Relaxed point defects in Ag2In2SiS6 (Cc)

Each is one defect in a periodic cell, named by the atoms that it adds and removes. Nearby atoms may have rearranged, and its site needn't be the most stable one. Unless it was free, the lattice is the bulk crystal's, which may come from another functional.

One interstitial As atom (Ag12AsIn12S36Si6, charge -3), loosely relaxed in r2SCAN:
67
Lattice="4.0607 0 -11.5313 -12.2471 0 -0.0029 -6.1235 10.8132 -0.0015" pbc="T T T"
Ag -1.942 4.663 -11.476
In -4.026 7.701 -11.519
Ag -8.173 8.337 -11.531
As -8.291 3.936 -11.119
S -5.818 1.61 -10.827
S 0.336 5.713 -10.69
S -5.847 9.198 -10.731
S -3.734 5.67 -10.109
S -10.029 9.149 -10.135
S 2.235 1.426 -9.859
Ag -12.526 8.692 -9.806
Ag -6.189 5.204 -9.62
Ag -0.362 1.501 -9.321
Si -5.742 1.597 -8.728
Si -11.878 5.365 -8.629
Si -5.798 8.87 -8.639
In -9.054 2.897 -8.19
S -3.728 1.681 -8.087
S -6.892 7.165 -8.022
S -3.785 8.934 -8.007
In -9.225 10.053 -8.015
S -12.945 10.748 -7.978
S -0.818 3.73 -7.95
S -9.898 5.284 -7.908
In -2.931 6.568 -7.939
S -6.608 3.343 -7.835
S -12.765 7.095 -7.724
S -6.779 10.499 -7.677
S -3.887 5.43 -5.954
S -9.934 1.957 -5.945
S -10.052 9.029 -5.9
Ag -4.138 2.845 -5.7
In 0.138 3.108 -5.685
In -6.007 6.725 -5.703
Ag -4.05 10.304 -5.682
Ag -10.257 6.504 -5.557
In -12.167 10.342 -5.61
S -1.833 1.647 -5.211
S -14.129 8.888 -5.107
S -7.944 5.335 -5.014
S -5.833 8.858 -4.45
S -5.94 1.625 -4.298
S -11.905 5.096 -4.213
Ag -2.155 5.614 -4.093
Ag -8.339 9.248 -4.033
Ag -8.475 1.848 -3.819
Si -1.828 1.762 -3.083
Si -14.051 9.002 -2.985
Si -7.847 5.491 -2.897
S -2.853 3.541 -2.648
S -12.041 1.514 -2.546
S -12 9.056 -2.501
S -5.799 5.55 -2.372
S -8.891 7.231 -2.304
S -15.334 10.542 -2.328
S -2.866 0.121 -2.217
In -5.001 8.016 -2.25
S -14.885 7.23 -2.149
S -8.729 3.737 -2.046
In -11.275 4 -1.986
In -5.377 0.788 -1.926
S -11.48 6.017 -0.274
In -7.745 0.459 -0.179
S -5.955 8.984 -0.182
In -2.638 3.529 -0.076
Ag -12.29 0.847 -0.006
S -4.902 2.422 -0.027

One interstitial As atom (Ag12AsIn12S36Si6, charge -1), loosely relaxed in r2SCAN:
67
Lattice="4.0607 0 -11.5313 -12.2471 0 -0.0029 -6.1235 10.8132 -0.0015" pbc="T T T"
In -4.016 7.703 -11.532
In -3.963 0.374 -11.439
Ag -8.13 7.882 -11.294
S -5.908 1.84 -10.905
S 0.038 5.535 -10.895
S -5.893 9.112 -10.746
S 2.293 2.147 -10.435
S -3.843 5.578 -10.252
S -9.992 9.109 -10.095
Ag -6.366 5.195 -9.93
Ag -12.516 8.75 -9.843
Ag -0.09 1.663 -9.597
Si -5.848 1.74 -8.787
Si -12.039 5.396 -8.779
Si -5.867 8.908 -8.633
In -9.146 3.224 -8.273
S -9.994 5.611 -8.281
S -6.925 0.025 -8.202
S -3.826 1.775 -8.168
S -0.899 3.722 -8.116
In -3.12 6.488 -8.06
S -6.947 7.18 -8.06
S -6.688 3.526 -7.98
S -3.843 8.912 -8.011
S -12.963 7.107 -7.911
In -9.309 10.143 -7.936
S -6.869 10.619 -7.863
As -10.394 1.469 -6.857
S -3.971 5.453 -5.967
Ag -10.251 6.742 -5.853
S -10.297 9.259 -5.89
Ag -4.077 2.921 -5.791
In 0.148 3.135 -5.828
In -6.144 6.663 -5.738
In -12.61 10.641 -5.743
Ag -3.903 9.432 -5.446
S -8.954 0.96 -5.24
S -1.859 1.764 -5.113
S -8.132 5.342 -5.03
S -13.781 8.591 -4.886
S -11.972 5.278 -4.53
S -5.993 8.74 -4.364
S -5.718 1.697 -4.243
Ag -2.231 5.732 -4.131
Ag -8.529 9.405 -4.131
Ag -8.054 2.214 -3.298
Si -1.726 1.955 -3.022
Si -7.916 5.599 -2.927
Si -13.89 8.99 -2.807
S -11.921 1.942 -2.472
S -2.856 3.655 -2.456
S -5.872 5.443 -2.397
In -11.261 4.365 -2.349
S -8.928 7.346 -2.326
In -4.975 0.602 -2.166
In -5.059 7.835 -2.234
S -15.041 10.65 -2.174
S -2.526 0.204 -2.084
S -11.894 9.026 -2.124
S -14.885 7.264 -2.028
S -8.837 3.994 -1.865
S -12.125 5.402 -0.266
In -14.324 4.221 -0.164
S -5.944 8.984 -0.217
Ag -12.237 0.728 -0.11
S -5.878 1.639 -0.083
Ag -6.145 4.134 -0.052

One interstitial As atom (Ag12AsIn12S36Si6, charge +1), loosely relaxed in r2SCAN:
67
Lattice="4.0607 0 -11.5313 -12.2471 0 -0.0029 -6.1235 10.8132 -0.0015" pbc="T T T"
Ag -2.079 4.292 -11.483
In -3.997 7.575 -11.498
Ag -8.033 8.577 -11.499
Ag -8.095 0.351 -11.197
S -5.974 1.836 -10.802
S 0.228 5.293 -10.785
S -5.727 9.179 -10.721
As -8.956 5.592 -10.562
S -3.866 5.49 -10.114
S -9.999 9.242 -10.133
S 2.207 1.538 -10.015
Ag -6.418 5.101 -9.88
Ag -0.365 1.462 -9.701
Ag -12.47 8.686 -9.682
Si -5.811 1.696 -8.691
Si -12.007 5.168 -8.689
Si -5.764 8.875 -8.621
S -3.793 1.752 -8.085
S -6.891 7.173 -8.055
S -6.948 0.042 -8.006
In -9.139 2.647 -8.001
S -6.767 3.475 -7.955
S -0.933 3.533 -8.039
In -3.02 6.472 -7.954
S -3.751 8.882 -7.979
In -9.14 10.157 -7.987
S -10.017 5.06 -7.922
S -12.818 6.95 -7.832
S -6.706 10.586 -7.747
S -3.881 5.43 -5.877
S -10.021 9.116 -5.919
S -10.012 1.816 -5.84
In 0.128 3.156 -5.807
Ag -3.938 2.892 -5.716
Ag -10.177 6.624 -5.687
In -6.018 6.717 -5.734
In -12.168 10.369 -5.698
Ag -4.077 10.139 -5.649
S -1.698 1.693 -4.956
S -7.97 5.346 -5.049
S -14.077 8.933 -5.041
S -11.998 5.244 -4.46
S -5.821 1.695 -4.443
S -5.829 8.796 -4.375
Ag -8.312 2.039 -3.968
Ag -8.33 9.309 -4.031
Ag -2.25 5.602 -3.903
Si -1.794 1.933 -2.866
Si -7.794 5.506 -2.94
Si -13.961 9.129 -2.935
In -11.073 4.335 -2.368
S -11.902 9.167 -2.432
In -5.03 0.79 -2.268
S -3.058 3.519 -2.265
S -5.773 5.412 -2.342
S -8.84 7.234 -2.318
In -4.992 7.809 -2.254
S -15.114 10.796 -2.301
S -2.624 0.14 -2.071
S -8.689 3.758 -2.089
S -14.792 7.37 -2.047
S -12.19 2.163 -1.817
S -11.354 6.019 -0.497
S -5.951 1.741 -0.162
S -5.862 8.747 -0.13
In -8.101 0.48 -0.013
In -14.186 3.505 -0.005

One interstitial As atom (Ag12AsIn12S36Si6, charge -2, atomic moments summing to 0.6 μB), loosely relaxed in r2SCAN:
67
Lattice="4.0607 0 -11.5313 -12.2471 0 -0.0029 -6.1235 10.8132 -0.0015" pbc="T T T"
Ag -8.229 0.575 -11.496
In -4.023 7.606 -11.501
In -3.925 0.394 -11.337
S 0.233 5.492 -10.907
S -5.976 8.974 -10.851
S -5.939 1.735 -10.811
S 2.311 2.068 -10.411
S -3.839 5.479 -10.231
S -9.961 8.985 -10.239
Ag -6.396 4.927 -10.037
Ag -12.467 8.726 -9.825
Ag -0.092 1.656 -9.637
Si -12.002 5.29 -8.789
Si -5.86 1.624 -8.69
Si -5.864 8.784 -8.738
S -1.048 3.724 -8.209
S -9.984 5.299 -8.153
S -3.827 1.547 -8.116
In -3.047 6.437 -8.084
S -6.965 7.109 -8.081
S -3.855 8.816 -8.13
In -9.203 2.85 -8.043
In -9.275 9.863 -8.014
S -6.897 10.512 -7.991
S -13.059 10.734 -8.045
S -6.73 3.409 -7.936
S -12.878 7.049 -7.934
As 1.484 1.054 -7.058
In 0.121 3.008 -5.953
S -3.958 5.491 -5.979
S -10.104 8.931 -5.879
Ag -3.992 2.994 -5.843
In -6.024 6.891 -5.754
Ag -10.278 6.352 -5.742
In -12.181 10.306 -5.73
S -1.892 1.684 -5.081
Ag -9.493 0.444 -4.958
S -7.916 5.474 -5.015
S -14.256 9.121 -5.013
S -9.72 2.908 -4.771
S -12.243 5.209 -4.59
S -5.683 1.576 -4.409
S -5.748 8.98 -4.448
Ag -8.271 9.322 -4.136
Ag -2.378 5.65 -4.012
Ag -7.832 2.068 -3.245
Si -1.774 1.866 -2.983
Si -7.783 5.597 -2.902
Si -13.986 9.095 -2.895
In -10.998 4.033 -2.745
S -2.928 3.54 -2.384
S -5.737 5.534 -2.379
S -11.943 9.018 -2.396
S -12.034 1.766 -2.297
S -8.851 7.321 -2.327
In -5.088 7.955 -2.304
In -5.011 0.598 -2.217
S -2.609 0.099 -2.106
S -14.902 7.352 -2.112
S -15.057 10.744 -2.1
S -8.62 3.998 -1.771
S -11.939 5.228 -0.525
In -14.121 4.128 -0.181
S -5.947 8.896 -0.172
S -5.854 1.637 -0.115
Ag -6.031 4.199 -0.032
Ag -12.19 7.671 -0.039

One interstitial As atom (Ag12AsIn12S36Si6, atomic moments summing to 0.6 μB), loosely relaxed in r2SCAN:
67
Lattice="4.0607 0 -11.5313 -12.2471 0 -0.0029 -6.1235 10.8132 -0.0015" pbc="T T T"
Ag -1.957 4.238 -11.532
In -4.008 7.65 -11.5
Ag -8.193 0.54 -11.404
Ag -8.165 7.879 -11.409
S -5.936 1.798 -10.839
S 0.229 5.472 -10.794
S -5.918 9.078 -10.809
S 2.269 2.003 -10.303
S -3.808 5.503 -10.248
S -9.922 9.182 -10.133
Ag -6.32 5.142 -9.861
Ag -0.164 1.482 -9.774
Ag -12.419 8.691 -9.785
Si -5.756 1.711 -8.728
Si -11.924 5.292 -8.697
Si -5.795 8.882 -8.704
In -9.111 2.932 -8.169
S -3.726 8.837 -8.24
S -3.728 1.781 -8.129
S -0.805 3.602 -8.072
In -3.02 6.407 -8.081
S -6.92 7.202 -8.081
S -12.907 10.782 -8.074
S -6.642 3.477 -7.954
S -9.931 5.303 -8.001
In -9.081 10.195 -8.018
S -12.854 7.017 -7.853
S -6.63 10.637 -7.818
As -9.254 1.115 -6.33
S -3.921 5.484 -5.956
S -9.95 9.161 -5.935
Ag -4.166 2.969 -5.771
In -6.088 6.725 -5.769
Ag -3.875 9.455 -5.764
In -0.154 3.465 -5.697
Ag -10.187 6.661 -5.709
In -12.124 10.384 -5.728
S -1.942 1.861 -4.991
S -8.01 5.343 -5.023
S -13.829 8.745 -4.966
S -10.693 1.895 -4.84
S -5.838 1.651 -4.361
S -5.865 8.811 -4.41
S -12.063 5.512 -4.345
Ag -8.273 2.264 -4.061
Ag -2.37 5.72 -3.963
Ag -8.359 9.371 -3.981
Si -1.835 2.024 -2.886
Si -7.863 5.562 -2.909
Si -13.913 9.104 -2.873
S -3.025 3.67 -2.301
In -11.189 4.409 -2.294
S -5.832 5.49 -2.34
S -8.936 7.273 -2.299
S -15.035 10.808 -2.33
In -5.054 0.695 -2.192
In -5.042 7.891 -2.25
S -11.907 9.101 -2.217
S -2.626 0.22 -2.061
S -12.154 2.1 -2.037
S -8.772 3.84 -2.038
S -14.866 7.397 -2.006
S -12.064 5.409 -0.182
S -5.909 8.891 -0.151
S -5.939 1.716 -0.119
In -14.171 4.08 -0.097
In -8.073 0.413 -0.007
